Relaxed surfaces of CaIrSn (Pnma)

Miller indices refer to the conventional cell with roughly a = 7.3 Å, b = 4.5 Å, c = 8.0 Å. A slab's termination, or an adsorbate's site, needn't be the most stable one. Unless it was free, the lattice is the bulk crystal's, which may come from another functional.

A (100) slab (8 Ca, 8 Ir and 8 Sn atoms), relaxed in RPBE:
24
Lattice="4.5646 0 0 0 8.0812 0 0 0 29.5597" pbc="T T F"
Ca 1.141 5.603 7.731
Sn 1.141 0.675 8.532
Ir 3.423 7.196 8.954
Ir 1.141 3.18 9.543
Sn 3.423 4.613 9.863
Ca 3.423 1.473 10.888
Ca 1.141 6.637 11.223
Sn 1.141 3.447 12.264
Ir 3.423 4.928 12.661
Ir 1.141 0.884 13.198
Sn 3.423 7.494 13.603
Ca 3.423 2.583 14.629
Ca 1.141 5.498 14.931
Sn 1.141 0.587 15.957
Ir 3.423 7.197 16.362
Ir 1.141 3.153 16.898
Sn 3.423 4.634 17.296
Ca 3.423 1.444 18.337
Ca 1.141 6.608 18.672
Sn 1.141 3.468 19.696
Ir 3.423 4.901 20.017
Ir 1.141 0.885 20.606
Sn 3.423 7.406 21.027
Ca 3.423 2.478 21.829

A (100) slab with C added as an adsorbate (1 C, 16 Ca, 16 Ir and 16 Sn atoms), relaxed in RPBE with the first 24 atoms held:
49
Lattice="-9.1292 0 0 -4.5646 -8.0812 0 0 0 29.5597" pbc="T T F"
Ca -7.988 -2.478 6.481
Ca -3.423 -2.478 6.481
Sn -12.553 -7.406 7.282
Sn -7.988 -7.406 7.282
Ir -5.706 -0.885 7.704
Ir -1.141 -0.885 7.704
Ir -7.988 -4.901 8.293
Ir -3.423 -4.901 8.293
Sn -10.27 -3.468 8.613
Sn -5.706 -3.468 8.613
Ca -10.27 -6.608 9.638
Ca -5.706 -6.608 9.638
Ca -7.988 -1.444 9.973
Ca -3.423 -1.444 9.973
Sn -7.988 -4.634 11.014
Sn -3.423 -4.634 11.014
Ir -10.27 -3.153 11.411
Ir -5.706 -3.153 11.411
Ir -12.553 -7.197 11.948
Ir -7.988 -7.197 11.948
Sn -5.706 -0.587 12.353
Sn -1.141 -0.587 12.353
Ca -10.27 -5.498 13.379
Ca -5.706 -5.498 13.379
Ca -7.968 -2.574 13.674
Ca -3.447 -2.592 13.706
Sn -12.566 -7.479 14.703
Sn -7.997 -7.521 14.729
Ir -5.725 -0.877 15.124
Ir -1.152 -0.907 15.1
Ir -7.969 -4.941 15.613
Ir -3.44 -4.947 15.743
Sn -10.288 -3.477 16.002
Sn -5.687 -3.426 16.11
Ca -5.741 -6.657 17.027
Ca -10.282 -6.606 17.053
Ca -8.067 -1.434 17.301
Ca -3.281 -1.52 17.66
Sn -7.934 -4.66 18.34
Sn -3.63 -4.704 18.572
Ir -10.29 -3.502 18.743
Ir -5.834 -3.03 18.854
Ir -7.848 -7.15 19.478
Ir -13.277 -7.434 19.59
C -6.005 -7.426 19.563
Sn -5.758 -0.512 19.787
Sn -8.712 -2.047 20.458
Ca -10.332 -5.534 20.678
Ca -5.928 -5.188 20.806

A (100) slab with C added as an adsorbate (1 C, 16 Ca, 16 Ir and 16 Sn atoms), relaxed in RPBE with the first 24 atoms held:
49
Lattice="-9.1292 0 0 -4.5646 -8.0812 0 0 0 29.5597" pbc="T T F"
Ca -7.988 -2.478 6.481
Ca -3.423 -2.478 6.481
Sn -12.553 -7.406 7.282
Sn -7.988 -7.406 7.282
Ir -5.706 -0.885 7.704
Ir -1.141 -0.885 7.704
Ir -7.988 -4.901 8.293
Ir -3.423 -4.901 8.293
Sn -10.27 -3.468 8.613
Sn -5.706 -3.468 8.613
Ca -10.27 -6.608 9.638
Ca -5.706 -6.608 9.638
Ca -7.988 -1.444 9.973
Ca -3.423 -1.444 9.973
Sn -7.988 -4.634 11.014
Sn -3.423 -4.634 11.014
Ir -10.27 -3.153 11.411
Ir -5.706 -3.153 11.411
Ir -12.553 -7.197 11.948
Ir -7.988 -7.197 11.948
Sn -5.706 -0.587 12.353
Sn -1.141 -0.587 12.353
Ca -10.27 -5.498 13.379
Ca -5.706 -5.498 13.379
Ca -7.979 -2.577 13.683
Ca -3.433 -2.577 13.683
Sn -12.561 -7.503 14.719
Sn -7.979 -7.503 14.719
Ir -5.706 -0.862 15.119
Ir -1.141 -0.896 15.103
Ir -7.975 -4.937 15.659
Ir -3.436 -4.937 15.659
Sn -10.27 -3.461 16.001
Sn -5.706 -3.419 16.046
Ca -10.27 -6.597 17.05
Ca -5.706 -6.607 17.011
Ca -8.092 -1.453 17.526
Ca -3.319 -1.453 17.526
Sn -7.893 -4.639 18.452
Sn -3.519 -4.639 18.452
Ir -10.27 -3.402 18.725
Ir -5.706 -3.015 18.745
C -5.706 -7.281 19.544
Ir -12.956 -7.208 19.533
Ir -7.584 -7.208 19.533
Sn -5.706 -0.498 19.694
Sn -1.141 -1.399 20.471
Ca -10.27 -5.584 20.593
Ca -5.706 -5.101 20.776

A (100) slab with C added as an adsorbate (1 C, 16 Ca, 16 Ir and 16 Sn atoms), relaxed in RPBE with the first 24 atoms held:
49
Lattice="-9.1292 0 0 -4.5646 -8.0812 0 0 0 29.5597" pbc="T T F"
Ca -7.988 -2.478 6.481
Ca -3.423 -2.478 6.481
Sn -12.553 -7.406 7.282
Sn -7.988 -7.406 7.282
Ir -5.706 -0.885 7.704
Ir -1.141 -0.885 7.704
Ir -7.988 -4.901 8.293
Ir -3.423 -4.901 8.293
Sn -10.27 -3.468 8.613
Sn -5.706 -3.468 8.613
Ca -10.27 -6.608 9.638
Ca -5.706 -6.608 9.638
Ca -7.988 -1.444 9.973
Ca -3.423 -1.444 9.973
Sn -7.988 -4.634 11.014
Sn -3.423 -4.634 11.014
Ir -10.27 -3.153 11.411
Ir -5.706 -3.153 11.411
Ir -12.553 -7.197 11.948
Ir -7.988 -7.197 11.948
Sn -5.706 -0.587 12.353
Sn -1.141 -0.587 12.353
Ca -10.27 -5.498 13.379
Ca -5.706 -5.498 13.379
Ca -7.988 -2.607 13.711
Ca -3.424 -2.585 13.676
Sn -12.553 -7.533 14.741
Sn -7.988 -7.501 14.655
Ir -5.699 -0.921 15.125
Ir -1.148 -0.921 15.125
Ir -3.424 -4.985 15.622
Ir -7.989 -4.917 15.673
Sn -10.282 -3.483 16.121
Sn -5.695 -3.483 16.121
Ca -10.02 -6.694 17.069
Ca -5.958 -6.694 17.069
Ca -3.424 -1.473 17.316
Ca -7.988 -1.462 17.489
Sn -3.424 -5.366 18.257
Sn -7.989 -4.49 18.613
Ir -10.716 -3.303 18.955
Ir -5.263 -3.303 18.954
C -3.425 -3.193 19.289
Ir -7.989 -7.141 19.381
Ir -12.554 -7.586 19.654
Sn -5.593 -0.759 19.912
Sn -1.255 -0.759 19.912
Ca -10.285 -5.73 20.642
Ca -5.693 -5.729 20.642

A (100) slab with O added as an adsorbate (16 Ca, 16 Ir, 1 O and 16 Sn atoms), relaxed in RPBE with the first 24 atoms held:
49
Lattice="-9.1292 0 0 -4.5646 -8.0812 0 0 0 29.5597" pbc="T T F"
Ca -7.988 -2.478 6.481
Ca -3.423 -2.478 6.481
Sn -12.553 -7.406 7.282
Sn -7.988 -7.406 7.282
Ir -5.706 -0.885 7.704
Ir -1.141 -0.885 7.704
Ir -7.988 -4.901 8.293
Ir -3.423 -4.901 8.293
Sn -10.27 -3.468 8.613
Sn -5.706 -3.468 8.613
Ca -10.27 -6.608 9.638
Ca -5.706 -6.608 9.638
Ca -7.988 -1.444 9.973
Ca -3.423 -1.444 9.973
Sn -7.988 -4.634 11.014
Sn -3.423 -4.634 11.014
Ir -10.27 -3.153 11.411
Ir -5.706 -3.153 11.411
Ir -12.553 -7.197 11.948
Ir -7.988 -7.197 11.948
Sn -5.706 -0.587 12.353
Sn -1.141 -0.587 12.353
Ca -10.27 -5.498 13.379
Ca -5.706 -5.498 13.379
Ca -7.988 -2.596 13.681
Ca -3.423 -2.581 13.676
Sn -12.553 -7.508 14.717
Sn -7.988 -7.483 14.712
Ir -5.699 -0.886 15.099
Ir -1.148 -0.886 15.099
Ir -3.423 -4.937 15.602
Ir -7.988 -4.922 15.679
Sn -10.272 -3.459 16.037
Sn -5.704 -3.459 16.037
Ca -10.24 -6.626 17.115
Ca -5.737 -6.626 17.115
Ca -7.988 -1.513 17.376
Ca -3.423 -1.469 17.39
Sn -3.423 -4.624 18.384
Sn -7.988 -4.638 18.647
Ir -10.274 -3.194 18.735
Ir -5.703 -3.194 18.735
Ir -12.553 -7.284 19.145
Ir -7.988 -7.277 19.298
Sn -5.705 -0.653 19.704
Sn -1.142 -0.653 19.704
Ca -10.756 -5.42 21.075
Ca -5.22 -5.42 21.075
O -3.423 -5.189 21.977

A (100) slab with O added as an adsorbate (16 Ca, 16 Ir, 1 O and 16 Sn atoms), relaxed in RPBE with the first 24 atoms held:
49
Lattice="-9.1292 0 0 -4.5646 -8.0812 0 0 0 29.5597" pbc="T T F"
Ca -7.988 -2.478 6.481
Ca -3.423 -2.478 6.481
Sn -12.553 -7.406 7.282
Sn -7.988 -7.406 7.282
Ir -5.706 -0.885 7.704
Ir -1.141 -0.885 7.704
Ir -7.988 -4.901 8.293
Ir -3.423 -4.901 8.293
Sn -10.27 -3.468 8.613
Sn -5.706 -3.468 8.613
Ca -10.27 -6.608 9.638
Ca -5.706 -6.608 9.638
Ca -7.988 -1.444 9.973
Ca -3.423 -1.444 9.973
Sn -7.988 -4.634 11.014
Sn -3.423 -4.634 11.014
Ir -10.27 -3.153 11.411
Ir -5.706 -3.153 11.411
Ir -12.553 -7.197 11.948
Ir -7.988 -7.197 11.948
Sn -5.706 -0.587 12.353
Sn -1.141 -0.587 12.353
Ca -10.27 -5.498 13.379
Ca -5.706 -5.498 13.379
Ca -7.988 -2.595 13.681
Ca -3.423 -2.577 13.673
Sn -12.553 -7.515 14.708
Sn -7.988 -7.481 14.721
Ir -5.696 -0.888 15.104
Ir -1.151 -0.888 15.104
Ir -3.423 -4.942 15.594
Ir -7.988 -4.927 15.678
Sn -10.272 -3.457 16.032
Sn -5.705 -3.457 16.032
Ca -10.29 -6.622 17.125
Ca -5.686 -6.622 17.125
Ca -7.988 -1.503 17.408
Ca -3.423 -1.441 17.403
Sn -3.423 -4.582 18.359
Sn -7.988 -4.624 18.561
Ir -10.274 -3.17 18.742
Ir -5.702 -3.17 18.742
Ir -7.988 -7.22 19.345
Ir -12.553 -7.172 19.497
Sn -5.727 -0.63 19.702
Sn -1.119 -0.63 19.702
Ca -10.479 -5.419 20.825
Ca -5.497 -5.419 20.825
O -3.423 -5.841 21.22

A (100) slab with O added as an adsorbate (16 Ca, 16 Ir, 1 O and 16 Sn atoms), relaxed in RPBE with the first 24 atoms held:
49
Lattice="-9.1292 0 0 -4.5646 -8.0812 0 0 0 29.5597" pbc="T T F"
Ca -7.988 -2.478 6.481
Ca -3.423 -2.478 6.481
Sn -12.553 -7.406 7.282
Sn -7.988 -7.406 7.282
Ir -5.706 -0.885 7.704
Ir -1.141 -0.885 7.704
Ir -7.988 -4.901 8.293
Ir -3.423 -4.901 8.293
Sn -10.27 -3.468 8.613
Sn -5.706 -3.468 8.613
Ca -10.27 -6.608 9.638
Ca -5.706 -6.608 9.638
Ca -7.988 -1.444 9.973
Ca -3.423 -1.444 9.973
Sn -7.988 -4.634 11.014
Sn -3.423 -4.634 11.014
Ir -10.27 -3.153 11.411
Ir -5.706 -3.153 11.411
Ir -12.553 -7.197 11.948
Ir -7.988 -7.197 11.948
Sn -5.706 -0.587 12.353
Sn -1.141 -0.587 12.353
Ca -10.27 -5.498 13.379
Ca -5.706 -5.498 13.379
Ca -7.988 -2.595 13.676
Ca -3.423 -2.588 13.667
Sn -12.553 -7.501 14.703
Sn -7.988 -7.48 14.732
Ir -5.7 -0.881 15.1
Ir -1.147 -0.881 15.1
Ir -3.423 -4.922 15.565
Ir -7.988 -4.924 15.684
Sn -10.29 -3.46 16.03
Sn -5.686 -3.46 16.03
Ca -10.339 -6.598 17.127
Ca -5.637 -6.598 17.127
Ca -7.988 -1.521 17.339
Ca -3.423 -1.494 17.397
Sn -7.988 -4.7 18.578
Ir -10.232 -3.22 18.717
Ir -5.744 -3.22 18.717
Sn -3.423 -4.559 18.782
Ir -12.553 -7.367 19.174
Ir -7.988 -7.281 19.366
Sn -5.696 -0.7 19.694
Sn -1.151 -0.7 19.694
Ca -10.518 -5.572 20.869
Ca -5.458 -5.572 20.869
O -3.423 -4.948 21.073

A (100) slab (16 Ca, 16 Ir and 16 Sn atoms), relaxed in RPBE with the first 24 atoms held:
48
Lattice="-9.1292 0 0 -4.5646 -8.0812 0 0 0 29.5597" pbc="T T F"
Ca -7.988 -2.478 6.481
Ca -3.423 -2.478 6.481
Sn -12.553 -7.406 7.282
Sn -7.988 -7.406 7.282
Ir -5.706 -0.885 7.704
Ir -1.141 -0.885 7.704
Ir -7.988 -4.901 8.293
Ir -3.423 -4.901 8.293
Sn -10.27 -3.468 8.613
Sn -5.706 -3.468 8.613
Ca -10.27 -6.608 9.638
Ca -5.706 -6.608 9.638
Ca -7.988 -1.444 9.973
Ca -3.423 -1.444 9.973
Sn -7.988 -4.634 11.014
Sn -3.423 -4.634 11.014
Ir -10.27 -3.153 11.411
Ir -5.706 -3.153 11.411
Ir -12.553 -7.197 11.948
Ir -7.988 -7.197 11.948
Sn -5.706 -0.587 12.353
Sn -1.141 -0.587 12.353
Ca -10.27 -5.498 13.379
Ca -5.706 -5.498 13.379
Ca -7.988 -2.595 13.685
Ca -3.423 -2.593 13.682
Sn -12.553 -7.504 14.706
Sn -7.988 -7.502 14.705
Ir -5.705 -0.893 15.112
Ir -1.142 -0.893 15.112
Ir -7.988 -4.937 15.647
Ir -3.423 -4.939 15.644
Sn -10.271 -3.46 16.049
Sn -5.705 -3.46 16.049
Ca -10.273 -6.634 17.088
Ca -5.703 -6.634 17.088
Ca -7.988 -1.476 17.42
Ca -3.423 -1.472 17.421
Sn -3.423 -4.595 18.448
Sn -7.988 -4.598 18.456
Ir -10.27 -3.17 18.77
Ir -5.706 -3.17 18.77
Ir -12.553 -7.182 19.343
Ir -7.988 -7.19 19.348
Sn -5.705 -0.663 19.775
Sn -1.141 -0.663 19.775
Ca -10.282 -5.588 20.574
Ca -5.694 -5.588 20.574
